Relaxed surfaces of Lu2VS2N2 (I41/acd)

Miller indices refer to the conventional cell with roughly a = 5.4 Å, c = 28.5 Å. A slab's termination, or an adsorbate's site, needn't be the most stable one. Unless it was free, the lattice is the bulk crystal's, which may come from another functional.

A (001) slab (8 Lu, 8 N, 8 S and 4 V atoms, net moment 4 μB), relaxed in r2SCAN:
28
Lattice="5.3903 0 0 0 5.3903 0 0 0 27.4367" pbc="T T F"
S 0 1.348 7.588
S 2.695 4.043 7.588
Lu 2.695 1.348 8.486
Lu 0 4.043 8.486
N 1.61 0.263 10.127
V 0 1.348 10.102
N 3.78 2.433 10.127
N 1.085 2.958 10.127
V 2.695 4.043 10.102
N 4.305 5.128 10.127
Lu 2.695 1.348 11.821
Lu 0 4.043 11.821
S 0 1.348 12.638
S 2.695 4.043 12.638
S 2.695 1.348 14.798
S 0 4.043 14.798
Lu 0 1.348 15.616
Lu 2.695 4.043 15.616
N 4.305 0.263 17.31
V 2.695 1.348 17.334
N 1.085 2.433 17.31
N 3.78 2.958 17.31
V 0 4.043 17.334
N 1.61 5.128 17.31
Lu 0 1.348 18.951
Lu 2.695 4.043 18.951
S 2.695 1.348 19.848
S 0 4.043 19.848

A (100) slab (32 Lu, 32 N, 32 S and 16 V atoms, net moment 16 μB), relaxed in r2SCAN:
112
Lattice="5.3903 0 0 0 28.742 0 0 0 25.496" pbc="T T F"
N 3.05 3.588 7.745
N 2.34 10.783 7.745
N 5.036 17.959 7.745
N 0.355 25.154 7.745
S 1.303 1.139 8.63
S 1.303 6.043 8.632
S 4.087 8.328 8.632
S 4.088 13.232 8.63
S 1.393 15.509 8.63
S 1.392 20.414 8.632
S 3.998 22.699 8.632
S 3.998 27.603 8.63
V 1.616 3.592 8.723
V 3.774 10.779 8.723
V 1.079 17.963 8.723
V 4.311 25.15 8.723
Lu 4.068 1.888 8.829
Lu 4.066 5.287 8.831
Lu 1.325 9.084 8.831
Lu 1.323 12.483 8.829
Lu 4.018 16.259 8.829
Lu 4.02 19.658 8.831
Lu 1.371 23.455 8.831
Lu 1.372 26.853 8.829
N 5.184 3.587 9.674
N 0.207 10.784 9.674
N 2.902 17.958 9.674
N 2.489 25.155 9.674
N 2.48 3.596 10.346
N 2.91 10.775 10.346
N 0.215 17.967 10.346
N 5.175 25.146 10.346
Lu 1.319 1.885 11.334
Lu 1.321 5.304 11.337
Lu 4.069 9.067 11.337
Lu 4.071 12.486 11.334
Lu 1.376 16.256 11.334
Lu 1.374 19.674 11.337
Lu 4.016 23.438 11.337
Lu 4.014 26.857 11.334
S 4.017 1.083 11.428
S 4.024 6.103 11.427
S 1.366 8.268 11.427
S 1.373 13.288 11.428
S 4.068 15.454 11.428
S 4.061 20.474 11.427
S 1.329 22.639 11.427
S 1.322 27.659 11.428
V 4.083 3.592 11.453
V 1.307 10.779 11.453
V 4.002 17.963 11.453
V 1.388 25.15 11.453
N 0.322 3.593 12.425
N 5.068 10.778 12.425
N 2.373 17.964 12.425
N 3.018 25.149 12.425
N 3.018 3.593 13.071
N 2.373 10.778 13.071
N 5.068 17.964 13.071
N 0.322 25.149 13.071
V 1.388 3.592 14.043
V 4.002 10.779 14.043
V 1.307 17.963 14.043
V 4.083 25.15 14.043
S 1.322 1.083 14.068
S 1.329 6.103 14.069
S 4.061 8.268 14.069
S 4.068 13.288 14.068
S 1.373 15.454 14.068
S 1.366 20.474 14.069
S 4.024 22.639 14.069
S 4.017 27.659 14.068
Lu 4.014 1.885 14.162
Lu 4.016 5.304 14.159
Lu 1.374 9.067 14.159
Lu 1.376 12.486 14.162
Lu 4.071 16.256 14.162
Lu 4.069 19.674 14.159
Lu 1.321 23.438 14.159
Lu 1.319 26.857 14.162
N 5.175 3.596 15.15
N 0.215 10.775 15.15
N 2.91 17.967 15.15
N 2.48 25.146 15.15
N 2.489 3.587 15.822
N 2.902 10.784 15.822
N 0.207 17.958 15.822
N 5.184 25.155 15.822
Lu 1.372 1.888 16.667
Lu 1.371 5.287 16.665
Lu 4.02 9.084 16.665
Lu 4.018 12.483 16.667
Lu 1.323 16.259 16.667
Lu 1.325 19.658 16.665
Lu 4.066 23.455 16.665
Lu 4.068 26.853 16.667
V 4.311 3.592 16.773
V 1.079 10.779 16.773
V 3.774 17.963 16.773
V 1.616 25.15 16.773
S 3.998 1.139 16.866
S 3.998 6.043 16.864
S 1.392 8.328 16.864
S 1.393 13.232 16.866
S 4.088 15.509 16.866
S 4.087 20.414 16.864
S 1.303 22.699 16.864
S 1.303 27.603 16.866
N 0.355 3.588 17.751
N 5.036 10.783 17.751
N 2.34 17.959 17.751
N 3.05 25.154 17.751

A (103) slab (24 Lu, 24 N, 24 S and 12 V atoms, net moment 12 μB), relaxed in r2SCAN:
84
Lattice="5.3903 0 0 -2.6952 16.4894 0 0 0 32.9652" pbc="T T F"
S -1.409 15.135 7.653
N 3.034 1.245 8.099
Lu 1.392 15.755 8.244
V 1.616 0.678 8.921
N 5.172 0.292 9.779
Lu 4.055 2.179 9.881
S 1.352 13.623 9.925
S 1.314 2.855 10.078
Lu -1.36 14.367 10.335
N -0.225 16.342 10.279
S 4.099 4.734 11.151
V 1.381 15.792 11.258
N 2.349 7.209 11.61
Lu 1.335 5.205 11.7
Lu 1.318 0.789 12.038
N -2.396 15.27 12.086
S -1.348 12.27 12.157
S 4.038 1.478 12.512
V 3.766 6.752 12.499
N 0.292 15.014 12.604
Lu 1.368 13.053 12.705
N 0.205 6.219 13.288
Lu 1.312 8.118 13.387
V -1.302 14.396 13.488
S 1.406 3.269 13.615
S -1.291 8.85 13.582
Lu 4.124 4.017 13.899
N 2.919 5.977 13.886
S 1.359 10.826 14.429
N 2.478 13.913 14.449
Lu 1.383 15.912 14.411
S 1.37 0.09 14.789
N -0.218 13.491 14.837
V 1.314 5.42 14.883
Lu -1.34 11.508 14.852
N -0.305 4.931 15.726
Lu 4.024 6.907 15.655
V 1.363 13.009 15.808
S 4.075 1.977 15.891
S 1.335 7.613 16.059
N 2.403 4.722 16.288
Lu 1.374 2.687 16.395
Lu -1.374 14.433 16.57
N 2.987 12.398 16.677
S -1.335 9.507 16.906
S 1.315 15.143 17.074
V 4.027 4.112 17.158
N 0.305 12.189 17.24
Lu 1.366 10.213 17.31
N 0.218 3.629 18.128
Lu 1.34 5.612 18.113
V -1.314 11.701 18.082
S 1.325 0.541 18.176
N 2.912 3.207 18.517
S 4.031 6.294 18.536
Lu 4.007 1.208 18.554
N 2.472 11.143 19.079
Lu 1.266 13.103 19.066
S 1.291 8.27 19.383
S -1.406 13.851 19.35
V 1.302 2.724 19.477
Lu -1.312 9.002 19.578
N -0.205 10.901 19.677
Lu 4.022 4.067 20.26
N -0.292 2.106 20.361
V 1.625 10.368 20.466
S 1.353 15.642 20.453
S 1.348 4.85 20.808
N 2.396 1.85 20.88
Lu -1.318 16.331 20.927
Lu -1.335 11.915 21.265
N 3.041 9.911 21.355
V 4.009 1.328 21.708
S 1.291 12.386 21.815
Lu 1.36 2.753 22.63
N 0.225 0.778 22.686
S -1.314 14.265 22.887
S 4.038 3.497 23.04
Lu 1.336 14.941 23.085
N 2.914 0.338 23.186
V -1.616 16.442 24.044
Lu 3.999 1.365 24.721
N 2.357 15.875 24.866
S 1.409 1.985 25.312

A (211) slab (40 Lu, 40 N, 40 S and 20 V atoms, net moment 20 μB), relaxed in r2SCAN:
140
Lattice="12.0532 0 0 3.6159 14.4214 0 0 0 27.5709" pbc="T T F"
S 4.394 1.575 7.58
S 4.437 5.815 7.771
Lu 5.085 9.09 7.91
N 6.969 10.129 8.079
V 4.914 3.61 8.299
N 12.736 11.224 8.399
S 14.688 13.553 8.476
Lu 11.217 1.909 8.59
Lu 8.313 11.773 8.609
N 0.978 3.192 8.776
S 2.423 8.673 8.78
N 4.391 10.889 8.814
V 14.399 11.066 8.8
N 6.487 3.663 9.01
S 8.376 6.154 9.066
N 9.871 10.331 9.05
Lu 8.298 8.826 9.24
Lu 2.231 5.08 9.289
S 8.506 1.314 9.431
Lu 2.523 1.818 9.498
V 8.493 3.749 9.468
N 10.326 3.676 9.549
Lu 11.86 9.589 9.616
S 6.156 13.402 9.564
N 3.908 3.585 9.72
V 5.853 10.993 9.839
Lu 12.308 12.932 9.767
S 12.064 6.295 10.206
Lu 6.009 5.58 10.317
S 5.834 8.384 10.298
V 11.982 3.829 10.476
N 14.287 11.243 10.561
S 9.703 13.515 10.558
Lu 6.096 2.119 10.686
N 7.719 10.977 10.686
S 12.102 1.309 10.931
Lu 3.737 12.947 10.877
V 9.741 11.008 11.037
N 8.209 3.89 11.208
N 11.609 11.164 11.174
Lu 3.503 9.491 11.294
N 1.742 3.964 11.386
Lu 9.701 5.707 11.488
S 3.578 6.366 11.464
S 9.649 8.561 11.53
N 5.076 11.181 11.525
V 3.646 3.883 11.751
S 3.704 1.376 11.927
Lu 9.655 2.25 11.916
N 5.55 3.981 11.88
Lu 7.284 12.81 12.024
S 13.294 13.754 12.106
N 11.121 4.006 12.182
V 13.231 11.218 12.255
Lu 7.218 9.547 12.447
S 13.211 8.753 12.51
Lu 13.209 5.802 12.7
S 7.246 6.491 12.676
V 7.235 4.04 12.935
N 9.392 11.316 12.946
S 7.22 1.523 13.1
Lu 1.26 2.479 13.071
N 2.878 11.183 13.21
Lu 10.823 13.049 13.228
S 4.824 13.769 13.256
V 4.824 11.3 13.481
N 3.416 3.956 13.663
S 4.834 8.796 13.674
Lu 10.855 9.663 13.698
N 6.741 11.359 13.711
N 8.928 4.069 13.86
Lu 4.814 5.766 13.873
S 10.835 6.632 13.897
N 12.253 11.473 13.908
V 10.845 4.129 14.09
S 10.845 1.66 14.315
Lu 4.846 2.38 14.343
N 12.791 4.246 14.361
Lu 14.409 12.95 14.5
S 8.449 13.905 14.471
N 6.277 4.112 14.625
V 8.434 11.389 14.636
S 8.423 8.937 14.895
Lu 2.46 9.627 14.871
Lu 8.451 5.882 15.124
S 2.458 6.676 15.061
V 2.438 4.211 15.315
N 4.549 11.423 15.389
S 2.375 1.675 15.465
Lu 8.385 2.618 15.547
S 11.965 14.053 15.644
N 10.119 11.448 15.69
Lu 6.014 13.179 15.654
V 12.023 11.546 15.82
N 10.593 4.248 16.046
S 6.02 6.868 16.041
S 12.091 9.062 16.106
Lu 5.968 9.721 16.083
N 13.927 11.465 16.185
Lu 12.166 5.938 16.277
N 4.06 4.265 16.396
N 7.46 11.539 16.363
V 5.928 4.42 16.534
S 3.567 14.119 16.64
Lu 11.932 2.482 16.694
N 7.95 4.452 16.885
Lu 9.573 13.31 16.885
S 5.967 1.914 17.012
N 1.382 4.186 17.01
V 3.687 11.6 17.095
S 9.835 7.045 17.273
Lu 9.66 9.848 17.254
S 3.605 9.134 17.365
V 9.816 4.436 17.731
Lu 3.361 2.497 17.804
N 11.761 11.844 17.851
S 9.513 2.027 18.007
Lu 3.809 5.84 17.955
N 5.343 11.753 18.022
V 7.176 11.68 18.103
Lu 13.146 13.611 18.073
S 7.163 14.115 18.14
Lu 7.371 6.602 18.331
Lu 13.439 10.349 18.282
N 5.798 5.098 18.521
S 7.293 9.275 18.504
N 9.182 11.766 18.561
V 1.27 4.363 18.771
N 11.278 4.54 18.757
S 13.246 6.756 18.791
N 14.691 12.237 18.795
Lu 7.356 3.656 18.962
Lu 4.452 13.52 18.981
S 0.982 1.875 19.095
N 2.933 4.205 19.172
V 10.755 11.819 19.272
N 8.7 5.3 19.492
Lu 10.584 6.339 19.661
S 11.232 9.614 19.8
S 11.275 13.854 19.991

A (101) slab (16 Lu, 16 N, 16 S and 8 V atoms, net moment 8 μB), relaxed in r2SCAN:
56
Lattice="5.3903 0 0 -2.6952 14.6215 0 0 0 26.6447" pbc="T T F"
N 3.05 3.988 7.74
S 1.258 1.363 8.059
Lu 4.089 2.167 8.496
V 1.621 3.644 8.67
Lu 4.067 5.435 9.119
S 1.33 6.106 9.104
N 2.345 10.751 9.126
S -1.287 8.237 9.498
N -0.195 3.611 9.644
Lu 1.346 8.877 9.86
V -1.613 10.613 10.099
N 2.487 3.192 10.222
Lu 1.321 12.185 10.527
S -1.289 12.966 10.47
S 4.051 0.531 10.696
Lu 1.355 1.292 10.852
N 0.203 10.356 11.031
V 4.089 3.072 11.346
Lu 1.286 4.678 11.52
N 2.912 10.316 11.693
S 3.994 5.494 11.84
N 0.323 2.754 12.254
S 1.406 7.648 12.288
Lu -1.271 8.452 12.289
V 1.303 10.093 12.778
N 3.018 2.724 12.903
Lu -1.365 11.783 13.036
S 1.339 12.574 13.217
S 1.356 0.06 13.427
Lu 4.06 0.852 13.609
N -0.323 9.911 13.742
V 1.392 2.542 13.867
Lu 3.967 4.183 14.356
S 1.289 4.987 14.357
N 2.372 9.88 14.391
S -1.299 7.14 14.805
N -0.216 2.319 14.951
Lu 1.409 7.956 15.125
V -1.394 9.562 15.299
N 2.493 2.279 15.613
Lu 1.34 11.342 15.793
S -1.356 12.103 15.948
Lu 1.374 0.449 16.118
S 1.289 14.29 16.174
N 0.208 9.442 16.423
V 4.308 2.021 16.546
Lu 1.349 3.757 16.784
N 2.89 9.023 17.001
S 3.982 4.397 17.147
N 0.35 1.883 17.519
S 1.365 6.528 17.54
Lu 4.018 7.199 17.526
V 1.074 8.99 17.975
Lu -1.394 10.467 18.148
S 1.437 11.272 18.586
N -0.355 8.647 18.905

A (102) slab (40 Lu, 40 N, 40 S and 20 V atoms, net moment 20 μB), relaxed in r2SCAN:
140
Lattice="5.3903 0 0 0 30.6973 0 0 0 27.3662" pbc="T T F"
S 1.271 1.273 7.683
S 1.231 8.947 7.689
S 1.424 16.622 7.683
S 1.464 24.296 7.689
N 3.028 3.88 7.797
N 2.989 11.556 7.797
N 5.058 19.229 7.797
N 5.096 26.905 7.797
Lu 4.094 1.972 8.199
Lu 4.056 9.649 8.205
Lu 3.991 17.32 8.199
Lu 4.029 24.998 8.205
V 1.614 3.411 8.702
V 1.575 11.087 8.7
V 1.081 18.76 8.702
V 1.12 26.436 8.7
Lu 4.057 5.042 9.407
Lu 4.016 12.722 9.407
Lu 4.028 20.391 9.407
Lu 4.07 28.07 9.407
S 1.306 5.711 9.533
S 1.272 13.389 9.532
S 1.389 21.06 9.533
S 1.423 28.737 9.532
N 5.172 3.169 9.597
N 5.133 10.853 9.601
N 2.914 18.518 9.597
N 2.953 26.202 9.601
N 2.461 2.765 10.141
N 2.421 10.441 10.141
N 0.235 18.114 10.141
N 0.274 25.79 10.141
S 4.054 0.089 10.158
S 4.021 7.763 10.159
S 4.031 15.438 10.158
S 4.064 23.112 10.159
Lu 1.348 0.781 10.477
Lu 1.319 8.458 10.486
Lu 1.347 16.13 10.477
Lu 1.377 23.807 10.486
V 4.079 2.432 11.218
V 4.037 10.106 11.219
V 4.006 17.78 11.218
V 4.049 25.455 11.219
Lu 1.305 3.974 11.736
Lu 1.255 11.658 11.729
Lu 1.39 19.323 11.736
Lu 1.44 27.006 11.729
N 0.296 1.966 12.102
S 4.016 4.746 12.101
N 0.252 9.65 12.104
S 3.957 12.422 12.101
N 2.399 17.315 12.102
S 4.069 20.095 12.101
N 2.443 24.998 12.104
S 4.129 27.77 12.101
N 2.986 1.859 12.692
N 2.941 9.52 12.687
N 5.099 17.208 12.692
N 5.145 24.869 12.687
S 1.376 6.801 12.799
S 1.265 14.478 12.802
S 1.319 22.149 12.799
S 1.43 29.827 12.802
Lu 4.08 7.587 13.029
Lu 3.956 15.273 13.034
Lu 4.006 22.935 13.029
Lu 4.13 30.621 13.034
V 1.373 1.471 13.684
V 1.322 9.145 13.682
V 1.322 16.819 13.684
V 1.373 24.494 13.682
Lu 4.006 3.029 14.337
Lu 3.956 10.692 14.333
Lu 4.08 18.378 14.337
Lu 4.13 26.041 14.333
S 1.319 3.816 14.567
S 1.265 11.487 14.565
S 1.376 19.164 14.567
S 1.43 26.835 14.565
N 5.145 1.096 14.679
N 5.099 8.757 14.674
N 2.941 16.444 14.679
N 2.986 24.105 14.674
N 2.443 0.966 15.262
S 4.069 5.87 15.265
N 2.399 8.65 15.264
S 3.957 13.543 15.265
N 0.252 16.315 15.262
S 4.016 21.218 15.265
N 0.296 23.998 15.264
S 4.129 28.892 15.265
Lu 1.39 6.642 15.631
Lu 1.255 14.307 15.637
Lu 1.305 21.99 15.631
Lu 1.44 29.656 15.637
V 4.049 0.51 16.148
V 4.006 8.184 16.148
V 4.037 15.859 16.148
V 4.079 23.533 16.148
Lu 1.377 2.158 16.88
Lu 1.347 9.835 16.89
Lu 1.319 17.506 16.88
Lu 1.348 25.183 16.89
N 0.274 0.175 17.225
S 4.064 2.853 17.207
N 0.235 7.851 17.225
S 4.031 10.527 17.208
N 2.421 15.524 17.225
S 4.021 18.202 17.207
N 2.461 23.199 17.225
S 4.054 25.875 17.208
S 1.389 4.905 17.833
N 2.914 7.447 17.769
S 1.272 12.576 17.834
N 5.133 15.111 17.766
S 1.306 20.254 17.833
N 5.172 22.795 17.769
S 1.423 27.925 17.834
N 2.953 30.46 17.766
Lu 4.028 5.574 17.959
Lu 4.016 13.243 17.959
Lu 4.057 20.923 17.959
Lu 4.07 28.592 17.959
V 1.081 7.205 18.664
V 1.575 14.877 18.666
V 1.614 22.554 18.664
V 1.12 30.226 18.666
Lu 4.029 0.967 19.161
Lu 3.991 8.644 19.167
Lu 4.056 16.315 19.161
Lu 4.094 23.993 19.167
N 5.058 6.736 19.569
N 2.989 14.408 19.569
N 3.028 22.084 19.569
N 5.096 29.757 19.569
S 1.464 1.669 19.677
S 1.424 9.343 19.683
S 1.231 17.018 19.677
S 1.271 24.692 19.683

A (105) slab (24 Lu, 24 N, 24 S and 12 V atoms, net moment 12 μB), relaxed in r2SCAN:
84
Lattice="5.3903 0 0 -2.6952 19.7008 0 0 0 31.4469" pbc="T T F"
S -1.417 13.171 7.705
Lu 1.381 13.654 8.405
N 0.332 15.623 8.671
V -1.089 14.91 9.363
S 1.352 11.22 9.605
N 2.464 14.334 10.123
Lu -1.36 11.881 10.179
N -0.233 13.819 10.524
S 1.247 0.782 10.63
Lu 1.344 16.14 10.613
S -1.41 16.778 10.955
Lu 4.059 1.22 11.348
V 1.362 13.061 11.368
S 4.052 9.433 11.541
N 2.988 3.132 11.74
N 2.985 12.406 12.068
Lu 1.375 10.065 12.168
V 1.578 2.357 12.406
Lu -1.418 14.41 12.425
S 1.327 18.424 12.422
N 0.284 12.007 12.504
S 1.291 14.926 13.049
Lu -1.369 18.961 13.016
N 5.122 1.769 13.111
V -1.33 11.307 13.281
N 2.425 1.227 13.499
S 1.299 7.661 13.507
Lu 4 3.55 13.681
S 1.247 4.129 14.043
Lu 4.01 8.39 14.097
N 2.471 10.536 14.069
V 4.06 0.435 14.306
S -1.372 16.513 14.414
N -0.225 10.253 14.534
Lu 1.307 12.455 14.5
S -1.401 13.13 14.985
Lu 1.334 17.028 15.015
N -2.409 19.455 14.981
S 3.97 5.848 15.327
V 1.35 9.426 15.262
N 0.276 19.01 15.377
Lu 1.27 1.736 15.454
Lu 1.27 6.325 15.993
S 3.97 2.213 16.12
N 2.972 8.752 16.07
V -1.345 18.336 16.185
Lu -1.361 10.734 16.432
N 0.286 8.307 16.466
S 1.294 14.632 16.462
Lu -1.388 15.307 16.947
N 2.47 17.509 16.913
S 1.323 11.249 17.033
V 4.06 7.626 17.141
S 1.247 3.932 17.404
N -0.225 17.226 17.378
Lu 1.315 19.372 17.35
Lu 4 4.512 17.766
S 1.299 0.4 17.94
N 2.425 6.834 17.948
V 1.365 16.455 18.166
N -0.269 6.292 18.336
Lu 1.326 8.801 18.431
S -1.405 12.836 18.398
N 2.979 15.755 18.943
V 1.578 5.704 19.041
S 4.022 9.338 19.025
Lu 1.277 13.352 19.022
Lu -1.321 17.697 19.279
N 0.29 15.356 19.379
N 2.988 4.929 19.707
S 1.357 18.329 19.906
Lu 4.059 6.842 20.099
V -1.333 14.701 20.078
S 1.286 10.984 20.492
S 1.247 7.279 20.817
Lu -1.351 11.622 20.834
N 2.462 13.943 20.923
N -0.231 13.428 21.324
Lu 1.335 15.881 21.268
S -1.343 16.543 21.841
V 1.606 12.852 22.084
N 3.027 12.139 22.775
Lu -1.314 14.108 23.041
S 1.278 14.591 23.741

A (213) slab (40 Lu, 40 N, 40 S and 20 V atoms, net moment 20 μB), relaxed in r2SCAN:
140
Lattice="12.0532 0 0 -1.2053 14.8189 0 0 0 27.8627" pbc="T T F"
S 9.678 13.98 7.736
Lu 0.201 9.329 8.048
N 2.029 10.614 8.006
N 7.992 11.441 8.09
S -0.229 6.351 8.195
Lu 3.485 12.285 8.166
V 9.656 11.827 8.413
N -0.622 11.163 8.641
N 5.041 10.905 8.806
S 1.302 14.008 8.753
S 9.632 8.853 8.999
Lu 7.402 13.359 9.132
V 0.123 4.315 9.243
S 11.783 2.077 9.307
Lu 3.441 9.474 9.267
V 1.013 11.798 9.448
Lu 7.074 10.148 9.532
S 4.989 14.525 9.488
S 3.581 6.842 9.566
Lu 6.217 2.597 9.763
N 8.016 3.909 9.782
Lu 9.702 6.354 9.946
N 1.665 4.447 9.962
N 9.476 12.219 10.143
Lu -1.114 14.029 10.094
N 2.922 11.908 10.318
N 5.472 4.544 10.427
V 3.671 4.557 10.373
S 1.062 9.151 10.489
N 11.119 4.674 10.581
S 3.685 2.149 10.687
S 7.236 7.187 10.673
V 4.898 11.839 10.664
Lu 9.676 2.91 10.798
N 6.764 12.029 10.791
Lu 1.286 6.494 11.005
Lu 10.744 10.533 10.985
N 0.257 12.239 11.04
S 9.626 0.082 11.142
V 7.246 4.856 11.174
Lu 2.471 13.934 11.295
S 4.775 9.61 11.569
Lu 1.27 3.078 11.801
V 8.451 12.386 11.839
S 10.847 7.506 12.016
S 7.2 2.277 12.106
N 3.382 4.974 12.064
Lu 4.912 6.74 12.063
N 8.968 5.046 12.159
S 1.198 0.32 12.308
Lu 2.35 10.799 12.288
N 4.563 12.649 12.431
S 8.425 9.999 12.459
Lu 6.015 14.353 12.516
V 10.912 5.1 12.582
N 0.736 5.126 12.755
N 10.123 12.571 12.767
N 6.345 5.161 12.928
Lu 4.856 3.474 13.02
V -0.037 12.683 12.981
S 2.444 7.753 13.138
S 10.886 2.659 13.152
Lu 8.382 7.064 13.237
N 1.885 12.816 13.194
Lu 6.038 11.115 13.395
N 7.456 12.91 13.409
S 4.794 0.589 13.549
S -0.008 10.29 13.63
V 2.416 5.35 13.747
Lu 9.635 14.494 13.82
Lu 8.444 3.854 14.042
V 3.61 12.998 14.115
S 6.035 8.058 14.232
S 2.438 2.94 14.314
N 10.624 5.438 14.453
Lu -0.011 7.233 14.467
Lu 9.697 11.284 14.626
S 8.399 0.87 14.711
N 4.142 5.532 14.669
S 3.582 10.595 14.725
Lu 2.376 0.056 14.843
V 6.063 5.665 14.882
N -0.318 13.187 14.935
N 7.957 5.777 15.096
N 5.291 13.222 15.108
Lu 0.011 3.995 15.346
V 7.167 13.248 15.281
N 1.464 5.699 15.431
S 9.655 8.35 15.403
S 6.034 3.209 15.555
Lu 3.677 7.549 15.575
N 9.111 13.302 15.704
S 0.032 1.252 15.757
S 7.232 10.842 15.846
Lu 1.115 11.608 15.8
N 2.644 13.374 15.799
V 9.629 5.963 16.024
Lu 5.962 0.451 16.062
S 1.251 8.738 16.294
Lu 3.556 4.414 16.567
S 9.659 3.447 16.721
V 10.834 13.492 16.689
N 5.77 6.11 16.823
Lu 7.336 7.815 16.878
Lu 4.741 11.855 16.858
Lu 9.609 0.62 17.065
N 11.316 6.319 17.071
S 3.547 1.381 17.176
V 1.129 6.509 17.199
S 10.843 11.161 17.189
N 6.961 13.674 17.282
S 4.964 9.197 17.374
N 0.555 13.804 17.435
N 3.105 6.44 17.545
V 2.356 13.791 17.49
N 8.604 6.13 17.72
Lu 7.141 4.319 17.768
Lu 8.378 11.994 17.917
N 4.361 13.902 17.901
Lu 1.015 0.933 18.1
N 10.064 14.439 18.081
Lu 11.006 8.201 18.33
S 2.446 11.506 18.296
S 1.037 3.823 18.375
V 5.013 6.55 18.414
S 7.502 1.452 18.556
Lu 2.586 8.874 18.596
V 5.904 14.034 18.62
Lu 10.678 4.99 18.731
S 8.448 9.495 18.864
S 4.724 4.34 19.11
N 0.986 7.444 19.057
N 6.649 7.185 19.222
V 8.424 6.521 19.45
Lu 2.542 6.063 19.697
S 6.255 11.997 19.668
N 10.088 6.907 19.773
Lu 5.825 9.019 19.814
N 3.997 7.734 19.856
S 8.402 4.368 20.127

A (213) slab (40 Lu, 40 N, 40 S and 20 V atoms, net moment 20 μB), relaxed in r2SCAN:
140
Lattice="12.0532 0 0 -1.2053 14.8189 0 0 0 26.8306" pbc="T T F"
S 0.679 0.89 7.561
S 4.419 1.799 7.563
N 1.02 11.512 7.612
S 4.658 5.726 7.921
N 8.831 2.682 7.99
V 2.486 10.777 8.144
N 4.223 11.341 8.132
Lu 7.057 1.514 8.27
Lu 11.209 5.061 8.317
S 2.26 8.522 8.395
N 10.076 10.457 8.513
Lu -0.076 13.189 8.518
S 5.878 13.711 8.622
V 4.828 3.665 8.667
S 8.657 6.279 8.756
Lu 8.395 9.16 8.781
N 0.983 4.1 8.859
Lu 10.618 1.708 8.968
V 5.821 11.227 9.044
Lu 2.07 2.234 9.284
N 6.436 3.493 9.342
V 8.556 3.814 9.403
Lu 2.446 5.614 9.434
Lu 0.015 9.941 9.355
S 9.458 13.832 9.383
S 5.93 8.692 9.528
N 7.657 11.193 9.701
N 10.432 3.836 9.823
N 2.252 11.137 9.886
V 9.614 11.479 9.915
N 3.758 3.688 10.013
Lu 3.672 12.889 9.999
S -0.026 6.729 10.134
Lu 6.3 5.84 10.348
N -0.47 11.878 10.306
S 1.391 14.325 10.475
S 8.366 1.413 10.559
Lu 3.642 9.561 10.691
N 5.124 11.393 10.765
V 0.067 4.214 10.859
Lu 7.261 13.343 10.919
S 9.611 9.01 11.016
S 0.104 1.812 11.25
N 8.154 4.46 11.288
S 3.651 6.898 11.427
V 1.173 11.849 11.405
Lu 6.034 2.641 11.464
Lu 9.623 6.205 11.457
N 1.741 4.481 11.68
Lu 7.125 10.171 11.749
Lu 10.804 13.667 11.822
N 9.316 11.948 11.921
S 1.118 9.432 11.997
S 4.8 14.508 11.991
V 3.617 4.444 12.076
N 5.548 4.68 12.127
Lu 9.585 3.024 12.343
N 2.89 12.14 12.315
N 11.139 4.699 12.361
S 7.265 7.271 12.486
V 4.798 12.028 12.64
S 3.726 2.128 12.818
Lu 1.207 6.425 12.774
N 6.708 12.154 12.876
Lu 10.731 10.516 12.97
N 0.237 12.278 12.955
S 8.441 14.732 13.013
V 7.25 4.84 13.168
S 4.774 9.624 13.201
Lu 2.365 14.103 13.303
Lu 1.251 3.069 13.528
S 10.895 7.547 13.63
V 8.419 12.331 13.662
S 7.228 2.44 13.818
N 3.379 4.894 13.876
Lu 4.938 6.656 13.86
S 1.095 0.225 14.012
N 8.961 5.017 13.954
Lu 2.409 10.747 14.056
V 10.871 5.143 14.191
S 8.404 9.9 14.345
N 0.725 5.032 14.516
N 4.53 12.473 14.469
Lu 6.084 14.148 14.488
N 10.122 12.492 14.703
S 10.869 2.664 14.84
S 2.498 7.739 14.833
V -0.001 12.727 14.754
N 6.353 5.224 14.91
Lu 4.865 3.504 15.009
Lu 8.544 7 15.082
N 1.875 12.691 15.151
V 2.443 5.323 15.426
S -0.035 10.273 15.404
Lu 6.046 10.967 15.374
Lu 9.635 14.53 15.367
N 7.515 12.712 15.543
S 4.717 0.541 15.58
S 6.058 8.162 15.814
Lu 8.408 3.829 15.912
V 3.549 12.958 15.971
N 10.545 5.779 16.065
Lu -0.026 7.611 16.139
S 8.508 0.94 16.271
S 2.225 2.847 16.356
N 4.086 5.293 16.525
Lu 9.369 11.332 16.483
S 3.642 10.443 16.697
Lu -0.056 4.283 16.832
N -0.142 13.484 16.818
V 6.055 5.693 16.916
N 1.364 6.035 16.945
N 5.237 13.336 17.007
N 8.013 5.978 17.13
S 9.739 8.48 17.303
S 6.211 3.34 17.447
Lu 1.17 11.558 17.397
V 7.113 13.357 17.427
Lu 2.751 0.119 17.546
Lu 3.601 7.231 17.475
N 9.234 13.679 17.489
V 9.848 5.945 17.787
Lu 6.256 0.645 17.863
Lu 7.274 8.012 18.049
N 2.633 13.072 17.972
S 7.012 10.893 18.075
S 9.791 3.461 18.209
V 10.841 13.507 18.164
Lu 3.692 3.983 18.312
N 5.593 6.714 18.318
S 1.356 8.65 18.436
Lu 4.461 12.111 18.513
Lu 9.818 0.839 18.561
N 11.446 5.831 18.699
V 1.13 6.395 18.687
N 6.838 14.49 18.841
S 11.011 11.446 18.909
N 2.596 5.66 19.218
S 0.403 0.554 19.267
S 4.142 1.463 19.27
